Relaxed structures from a DFT study of the Pd vacancy on Pd-terminated Fe2P-type Pd2Si(11-20)

They can include metastable forms and reference structures, such as a clean host or a free molecule. Learned potentials proposed many of the starting structures, and made any amorphous part.

A slab (Pd50Si27), relaxed in r2SCAN with the first 33 atoms held:
77
Lattice="10.5036 0 0 0 11.2088 0 0 0 24" pbc="T T F"
Pd 0 1.483 6.5
Pd 3.501 1.483 6.5
Pd 7.002 1.483 6.5
Pd 0 9.725 6.5
Pd 3.501 9.725 6.5
Pd 7.002 9.725 6.5
Si 1.751 0 7.356
Si 5.252 0 7.356
Si 8.753 0 7.356
Si 0 3.736 7.356
Si 3.501 3.736 7.356
Si 7.002 3.736 7.356
Si 0 7.472 7.356
Si 3.501 7.472 7.356
Si 7.002 7.472 7.356
Pd 1.751 5.604 8.045
Pd 5.252 5.604 8.045
Pd 8.753 5.604 8.045
Pd 1.751 2.206 8.63
Pd 5.252 2.206 8.63
Pd 8.753 2.206 8.63
Pd 1.751 9.003 8.63
Pd 5.252 9.003 8.63
Pd 8.753 9.003 8.63
Pd 0 0 9.069
Pd 3.501 0 9.069
Pd 7.002 0 9.069
Pd 0 4.121 9.736
Pd 3.501 4.121 9.736
Pd 7.002 4.121 9.736
Pd 0 7.088 9.736
Pd 3.501 7.088 9.736
Pd 7.002 7.088 9.736
Si 7.002 1.894 10.614
Si 5.254 5.581 10.594
Si 8.751 5.581 10.594
Si 1.75 5.654 10.588
Si 3.588 9.338 10.589
Si 10.416 9.338 10.589
Si 7.002 9.352 10.593
Si 0.123 1.869 10.66
Si 3.379 1.869 10.66
Pd 5.206 0.251 11.277
Pd 8.799 0.251 11.277
Pd 1.751 11.081 11.263
Pd 1.75 7.981 11.725
Pd 5.154 3.296 11.798
Pd 8.85 3.296 11.797
Pd 8.668 7.82 11.85
Pd 1.75 3.488 11.888
Pd 5.337 7.819 11.85
Pd 7.003 5.507 12.287
Pd 3.514 5.67 12.275
Pd 10.491 5.67 12.275
Pd 7.002 9.91 12.899
Pd 7.002 1.536 13.031
Pd 3.645 9.778 12.95
Pd 10.359 9.779 12.951
Pd 0.255 1.458 13.104
Pd 3.246 1.458 13.104
Si 1.751 10.91 13.808
Si 5.222 0.163 13.877
Si 8.782 0.164 13.877
Si 0.146 3.823 13.888
Si 3.355 3.823 13.887
Si 3.618 7.426 13.946
Si 7.002 7.37 13.88
Si 10.387 7.426 13.946
Si 7.002 3.854 14.048
Pd 1.75 5.64 14.434
Pd 5.244 5.607 14.484
Pd 8.761 5.606 14.485
Pd 5.16 2.574 14.732
Pd 8.844 2.574 14.732
Pd 1.751 8.647 14.658
Pd 5.364 8.769 14.791
Pd 8.64 8.768 14.791

A slab (Pd50Si27), relaxed in r2SCAN with the first 33 atoms held:
77
Lattice="10.5036 0 0 0 11.2088 0 0 0 24" pbc="T T F"
Pd 0 1.483 6.5
Pd 3.501 1.483 6.5
Pd 7.002 1.483 6.5
Pd 0 9.725 6.5
Pd 3.501 9.725 6.5
Pd 7.002 9.725 6.5
Si 1.751 0 7.356
Si 5.252 0 7.356
Si 8.753 0 7.356
Si 0 3.736 7.356
Si 3.501 3.736 7.356
Si 7.002 3.736 7.356
Si 0 7.472 7.356
Si 3.501 7.472 7.356
Si 7.002 7.472 7.356
Pd 1.751 5.604 8.045
Pd 5.252 5.604 8.045
Pd 8.753 5.604 8.045
Pd 1.751 2.206 8.63
Pd 5.252 2.206 8.63
Pd 8.753 2.206 8.63
Pd 1.751 9.003 8.63
Pd 5.252 9.003 8.63
Pd 8.753 9.003 8.63
Pd 0 0 9.069
Pd 3.501 0 9.069
Pd 7.002 0 9.069
Pd 0 4.121 9.736
Pd 3.501 4.121 9.736
Pd 7.002 4.121 9.736
Pd 0 7.088 9.736
Pd 3.501 7.088 9.736
Pd 7.002 7.088 9.736
Si 3.499 9.317 10.481
Si 5.235 5.63 10.579
Si 8.764 5.576 10.575
Si 7.006 9.369 10.595
Si 10.489 9.355 10.572
Si 0.096 1.89 10.673
Si 3.456 1.87 10.672
Si 6.961 1.878 10.661
Si 1.756 5.614 10.664
Pd 1.772 0.121 11.254
Pd 5.278 0.136 11.284
Pd 8.734 0.356 11.337
Pd 5.214 3.284 11.711
Pd 8.719 3.237 11.81
Pd 1.768 3.395 11.836
Pd 1.623 7.879 11.795
Pd 5.374 7.923 11.767
Pd 8.755 7.893 11.766
Pd 7.013 5.589 12.223
Pd 10.437 5.553 12.322
Pd 3.54 5.725 12.318
Pd 3.473 9.723 12.749
Pd 10.409 9.892 12.919
Pd 7.084 9.883 12.969
Pd 3.544 1.44 13.2
Pd 0.304 1.469 13.169
Pd 6.736 1.522 13.348
Si 10.373 7.606 13.75
Si 5.156 10.896 13.83
Si 1.834 10.996 13.825
Si 8.787 0.28 13.891
Si 7.267 3.929 13.939
Si 6.965 7.503 13.852
Si 0.49 3.763 14.011
Si 4.988 3.188 14.123
Pd 2.916 4.114 14.436
Pd 5.464 5.609 14.531
Pd 8.611 5.851 14.51
Si 3.289 6.68 14.625
Pd 4.977 8.486 14.586
Pd 1.851 8.664 14.632
Pd 8.982 2.635 14.727
Pd 8.711 8.823 14.824
Pd 1.003 5.946 14.881

A slab (Pd50Si27), relaxed in r2SCAN with the first 33 atoms held:
77
Lattice="10.5036 0 0 0 11.2088 0 0 0 24" pbc="T T F"
Pd 0 1.483 6.5
Pd 3.501 1.483 6.5
Pd 7.002 1.483 6.5
Pd 0 9.725 6.5
Pd 3.501 9.725 6.5
Pd 7.002 9.725 6.5
Si 1.751 0 7.356
Si 5.252 0 7.356
Si 8.753 0 7.356
Si 0 3.736 7.356
Si 3.501 3.736 7.356
Si 7.002 3.736 7.356
Si 0 7.472 7.356
Si 3.501 7.472 7.356
Si 7.002 7.472 7.356
Pd 1.751 5.604 8.045
Pd 5.252 5.604 8.045
Pd 8.753 5.604 8.045
Pd 1.751 2.206 8.63
Pd 5.252 2.206 8.63
Pd 8.753 2.206 8.63
Pd 1.751 9.003 8.63
Pd 5.252 9.003 8.63
Pd 8.753 9.003 8.63
Pd 0 0 9.069
Pd 3.501 0 9.069
Pd 7.002 0 9.069
Pd 0 4.121 9.736
Pd 3.501 4.121 9.736
Pd 7.002 4.121 9.736
Pd 0 7.088 9.736
Pd 3.501 7.088 9.736
Pd 7.002 7.088 9.736
Si 8.753 5.583 10.508
Si 3.501 9.316 10.532
Si 1.768 5.649 10.633
Si 5.235 5.649 10.633
Si 7.021 9.37 10.582
Si 10.484 9.37 10.582
Si 0.107 1.893 10.66
Si 3.501 1.894 10.667
Si 6.895 1.893 10.66
Pd 1.766 0.115 11.259
Pd 5.236 0.116 11.259
Pd 8.753 0.352 11.296
Pd 8.753 7.932 11.735
Pd 8.753 3.242 11.771
Pd 1.638 7.941 11.775
Pd 5.364 7.94 11.776
Pd 1.819 3.533 11.992
Pd 5.183 3.533 11.992
Pd 7.101 5.626 12.212
Pd 10.405 5.626 12.212
Pd 3.501 5.813 12.407
Pd 3.501 9.762 12.827
Pd 7.108 9.896 12.939
Pd 10.398 9.895 12.939
Pd 0.261 1.526 13.146
Pd 6.742 1.526 13.146
Pd 3.501 1.492 13.159
Si 3.501 3.818 13.788
Si 7.107 7.53 13.816
Si 10.399 7.53 13.816
Si 1.794 11.02 13.812
Si 5.208 11.02 13.812
Si 8.753 0.304 13.861
Si 0.033 3.857 13.88
Si 6.969 3.857 13.88
Pd 8.753 5.671 14.476
Pd 1.372 5.778 14.487
Pd 5.63 5.778 14.487
Pd 1.834 8.654 14.639
Pd 5.168 8.654 14.639
Pd 8.753 2.596 14.693
Si 3.501 6.936 14.683
Pd 8.753 8.824 14.842
Pd 3.501 4.771 15.857

A slab (Pd50Si27), relaxed in r2SCAN with the first 33 atoms held:
77
Lattice="10.5036 0 0 0 11.2088 0 0 0 24" pbc="T T F"
Pd 0 1.483 6.5
Pd 3.501 1.483 6.5
Pd 7.002 1.483 6.5
Pd 0 9.725 6.5
Pd 3.501 9.725 6.5
Pd 7.002 9.725 6.5
Si 1.751 0 7.356
Si 5.252 0 7.356
Si 8.753 0 7.356
Si 0 3.736 7.356
Si 3.501 3.736 7.356
Si 7.002 3.736 7.356
Si 0 7.472 7.356
Si 3.501 7.472 7.356
Si 7.002 7.472 7.356
Pd 1.751 5.604 8.045
Pd 5.252 5.604 8.045
Pd 8.753 5.604 8.045
Pd 1.751 2.206 8.63
Pd 5.252 2.206 8.63
Pd 8.753 2.206 8.63
Pd 1.751 9.003 8.63
Pd 5.252 9.003 8.63
Pd 8.753 9.003 8.63
Pd 0 0 9.069
Pd 3.501 0 9.069
Pd 7.002 0 9.069
Pd 0 4.121 9.736
Pd 3.501 4.121 9.736
Pd 7.002 4.121 9.736
Pd 0 7.088 9.736
Pd 3.501 7.088 9.736
Pd 7.002 7.088 9.736
Si 3.507 1.863 10.603
Si 7.003 1.868 10.58
Si 10.498 1.863 10.603
Si 1.751 5.604 10.628
Si 5.236 5.604 10.593
Si 8.768 5.604 10.593
Si 3.507 9.346 10.602
Si 7.002 9.342 10.58
Si 10.498 9.346 10.602
Pd 5.265 0.003 11.246
Pd 8.739 0.001 11.245
Pd 1.75 0.002 11.264
Pd 5.231 3.367 11.807
Pd 8.774 3.368 11.808
Pd 5.232 7.841 11.808
Pd 8.773 7.841 11.807
Pd 1.751 3.384 11.881
Pd 1.75 7.825 11.88
Pd 7.002 5.604 12.24
Pd 0.022 5.605 12.36
Pd 3.479 5.605 12.36
Pd 7.003 1.449 12.934
Pd 7.002 9.762 12.933
Pd 3.534 1.408 12.97
Pd 10.469 1.409 12.969
Pd 3.535 9.801 12.967
Pd 10.469 9.801 12.967
Si 1.75 0 13.847
Si 5.301 0.001 13.913
Si 8.703 0 13.914
Si 3.644 3.744 13.855
Si 10.359 3.744 13.855
Si 7.003 3.8 13.929
Si 7.002 7.41 13.927
Si 3.644 7.466 13.855
Si 10.36 7.466 13.855
Pd 5.346 5.604 14.469
Pd 8.659 5.605 14.47
Pd 1.75 2.562 14.671
Pd 1.75 8.65 14.671
Pd 5.308 2.41 14.825
Pd 8.697 2.409 14.827
Pd 5.307 8.8 14.824
Pd 8.696 8.8 14.824
